Relaxed structures from a DFT study of the etch step (*Ge)2(*SiH)GeH + Cl(g) → (*Ge)2(*SiH)Ge• + HCl(g) (Cl• taking H) on Si0.5Ge0.5(100)-(2×1), with one H on each dimer atom

They can include metastable forms, forms that only their symmetry keeps from distorting, and reference structures, such as a clean host or a free molecule. Many lattices were held, and may come from another functional. Learned potentials proposed many of the starting structures, and made any amorphous part.

A slab (1 Cl, 28 Ge, 24 H and 28 Si atoms, net moment 1 μB), relaxed in r2SCAN+rVV10 with the first 32 atoms held:
81
Lattice="11.0667 0 0 0 11.0667 0 0 0 27.5" pbc="T T F"
H 3.598 0.842 6.015
H 9.121 0.841 6.005
H 4.704 1.916 6.021
H 10.257 1.954 6.036
H 0.807 3.582 6.037
H 6.372 3.599 6.017
H 1.93 4.685 6.029
H 7.483 4.721 6.046
H 9.133 6.326 6.044
H 3.584 6.371 6
H 4.724 7.489 6.036
H 10.237 7.505 6.044
H 0.831 9.102 6.049
H 6.342 9.119 6.042
H 1.928 10.234 6.017
H 7.467 10.225 6.018
Ge 2.767 0 6.959
Ge 8.3 0 6.959
Si 0 2.767 6.959
Ge 5.533 2.767 6.959
Ge 2.767 5.533 6.959
Si 8.3 5.533 6.959
Si 0 8.3 6.959
Si 5.533 8.3 6.959
Si 1.383 1.383 8.343
Ge 6.917 1.383 8.343
Si 4.15 4.15 8.343
Ge 9.683 4.15 8.343
Si 1.383 6.917 8.343
Si 6.917 6.917 8.343
Ge 4.15 9.683 8.343
Ge 9.683 9.683 8.343
Si 2.723 2.809 9.673
Si 0.052 5.51 9.704
Ge 5.531 5.535 9.725
Ge 2.753 8.281 9.746
Si 8.254 8.301 9.687
Si 5.548 11.049 9.718
Ge 11.064 0.048 9.763
Ge 8.333 2.742 9.792
Ge 4.112 1.383 10.994
Ge 9.665 6.9 10.989
Si 1.365 4.122 11.134
Si 6.934 4.165 11.069
Si 1.397 9.707 11.063
Si 9.717 1.401 11.238
Ge 4.159 6.919 11.23
Ge 6.903 9.666 11.171
Ge 5.529 2.789 12.38
Si 8.265 5.551 12.368
Ge 11.052 8.327 12.365
Si 2.76 11.06 12.372
Si 0.043 2.759 12.589
Ge 2.719 5.488 12.618
Si 5.533 8.311 12.648
Ge 8.345 11.054 12.639
Si 1.45 1.283 13.848
Si 4.077 9.774 13.842
Ge 6.827 1.419 13.943
Ge 9.642 4.241 13.856
Si 6.981 6.851 13.853
Ge 1.281 6.983 13.931
Si 9.784 9.609 13.92
Ge 4.207 4.08 13.968
Si 4.985 0.448 15.122
Ge 7.755 3.335 15.144
Si 6.044 5.1 15.119
Si 10.52 6.059 15.147
Ge 8.793 7.79 15.13
Ge 2.265 8.867 15.129
Si 0.507 10.579 15.09
Ge 3.251 2.174 15.172
H 5.349 0.028 16.506
H 5.714 5.504 16.516
H 10.86 5.673 16.543
H 0.167 10.951 16.489
H 2.838 2.514 16.619
H 8.365 8.164 16.566
H 2.67 8.522 16.58
H 9.527 2.911 16.802
Cl 10.645 2.694 17.441

A slab (1 Cl, 28 Ge, 24 H and 28 Si atoms, net moment 1 μB), relaxed in r2SCAN+rVV10 with the first 32 atoms held:
81
Lattice="11.0667 0 0 0 11.0667 0 0 0 27.5" pbc="T T F"
H 3.598 0.842 6.015
H 9.121 0.841 6.005
H 4.704 1.916 6.021
H 10.257 1.954 6.036
H 0.807 3.582 6.037
H 6.372 3.599 6.017
H 1.93 4.685 6.029
H 7.483 4.721 6.046
H 9.133 6.326 6.044
H 3.584 6.371 6
H 4.724 7.489 6.036
H 10.237 7.505 6.044
H 0.831 9.102 6.049
H 6.342 9.119 6.042
H 1.928 10.234 6.017
H 7.467 10.225 6.018
Ge 2.767 0 6.959
Ge 8.3 0 6.959
Si 0 2.767 6.959
Ge 5.533 2.767 6.959
Ge 2.767 5.533 6.959
Si 8.3 5.533 6.959
Si 0 8.3 6.959
Si 5.533 8.3 6.959
Si 1.383 1.383 8.343
Ge 6.917 1.383 8.343
Si 4.15 4.15 8.343
Ge 9.683 4.15 8.343
Si 1.383 6.917 8.343
Si 6.917 6.917 8.343
Ge 4.15 9.683 8.343
Ge 9.683 9.683 8.343
Si 2.731 2.798 9.673
Si 0.059 5.503 9.71
Ge 5.528 5.534 9.72
Si 8.256 8.304 9.684
Si 5.539 11.049 9.738
Ge 0.011 0.035 9.765
Ge 8.343 2.737 9.798
Ge 2.753 8.289 9.766
Ge 4.078 1.367 11.031
Ge 9.667 6.901 10.977
Si 1.37 4.099 11.132
Si 6.933 4.165 11.056
Si 1.419 9.74 11.11
Si 9.745 1.396 11.233
Ge 4.158 6.91 11.233
Ge 6.915 9.668 11.177
Si 8.265 5.558 12.345
Ge 5.549 2.761 12.362
Ge 0.003 8.309 12.36
Si 2.687 0.071 12.484
Si 0.056 2.75 12.616
Ge 2.731 5.448 12.63
Si 5.533 8.31 12.648
Ge 8.382 11.052 12.652
Ge 9.622 4.245 13.83
Si 6.983 6.844 13.842
Si 4.074 9.784 13.822
Ge 6.866 1.434 13.922
Ge 1.288 6.945 13.919
Si 9.813 9.587 13.92
Ge 4.244 4.044 13.957
Si 1.3 1.447 14.256
Si 5.068 0.405 15.121
Si 6.068 5.08 15.114
Ge 8.799 7.777 15.122
Ge 2.308 8.806 15.133
Ge 7.781 3.339 15.17
Si 10.509 6.039 15.15
Si 0.532 10.472 15.176
Ge 3.386 2.145 15.254
Cl 0.197 2.563 15.957
H 5.709 5.502 16.499
H 10.842 5.655 16.548
H 5.468 11.024 16.486
H 8.182 2.998 16.61
H 8.362 8.165 16.551
H 2.738 8.42 16.566
H 0.126 10.655 16.596
H 3.172 2.559 16.724

A slab (1 Cl, 28 Ge, 24 H and 28 Si atoms, net moment 1 μB), relaxed in r2SCAN+rVV10 with the first 32 atoms held:
81
Lattice="11.0667 0 0 0 11.0667 0 0 0 27.5" pbc="T T F"
H 3.598 0.842 6.015
H 9.121 0.841 6.005
H 4.704 1.916 6.021
H 10.257 1.954 6.036
H 0.807 3.582 6.037
H 6.372 3.599 6.017
H 1.93 4.685 6.029
H 7.483 4.721 6.046
H 9.133 6.326 6.044
H 3.584 6.371 6
H 4.724 7.489 6.036
H 10.237 7.505 6.044
H 0.831 9.102 6.049
H 6.342 9.119 6.042
H 1.928 10.234 6.017
H 7.467 10.225 6.018
Ge 2.767 0 6.959
Ge 8.3 0 6.959
Si 0 2.767 6.959
Ge 5.533 2.767 6.959
Ge 2.767 5.533 6.959
Si 8.3 5.533 6.959
Si 0 8.3 6.959
Si 5.533 8.3 6.959
Si 1.383 1.383 8.343
Ge 6.917 1.383 8.343
Si 4.15 4.15 8.343
Ge 9.683 4.15 8.343
Si 1.383 6.917 8.343
Si 6.917 6.917 8.343
Ge 4.15 9.683 8.343
Ge 9.683 9.683 8.343
Si 2.722 2.806 9.667
Si 0.06 5.514 9.709
Ge 5.534 5.537 9.72
Si 8.257 8.302 9.684
Si 5.564 11.041 9.722
Ge 11.065 0.046 9.76
Ge 8.337 2.727 9.796
Ge 2.75 8.272 9.755
Ge 4.12 1.384 10.973
Ge 9.655 6.91 11.002
Si 1.365 4.117 11.135
Si 6.935 4.163 11.054
Si 1.386 9.716 11.079
Si 9.72 1.375 11.248
Ge 4.17 6.921 11.233
Ge 6.933 9.663 11.187
Ge 5.523 2.787 12.35
Si 8.284 5.525 12.357
Ge 11.037 8.338 12.395
Si 2.79 11.052 12.355
Si 0.041 2.742 12.579
Ge 2.722 5.491 12.605
Si 5.562 8.304 12.647
Ge 8.369 11.034 12.689
Si 1.473 1.271 13.809
Ge 9.632 4.205 13.849
Si 7.006 6.825 13.835
Si 4.114 9.776 13.832
Ge 6.81 1.453 13.921
Ge 1.281 6.987 13.939
Ge 4.218 4.082 13.951
Si 9.514 9.893 14.552
Si 4.995 0.464 15.117
Ge 3.253 2.175 15.142
Si 6.062 5.089 15.107
Si 10.551 5.992 15.138
Ge 2.326 8.843 15.12
Si 0.628 10.589 15.146
Ge 7.755 3.327 15.161
Ge 8.806 7.674 15.192
Cl 8.536 10.906 16.189
H 5.336 0.055 16.507
H 5.717 5.514 16.494
H 10.911 5.579 16.525
H 0.522 0.001 16.555
H 2.806 2.519 16.58
H 8.156 2.995 16.606
H 8.302 7.819 16.647
H 2.74 8.484 16.565
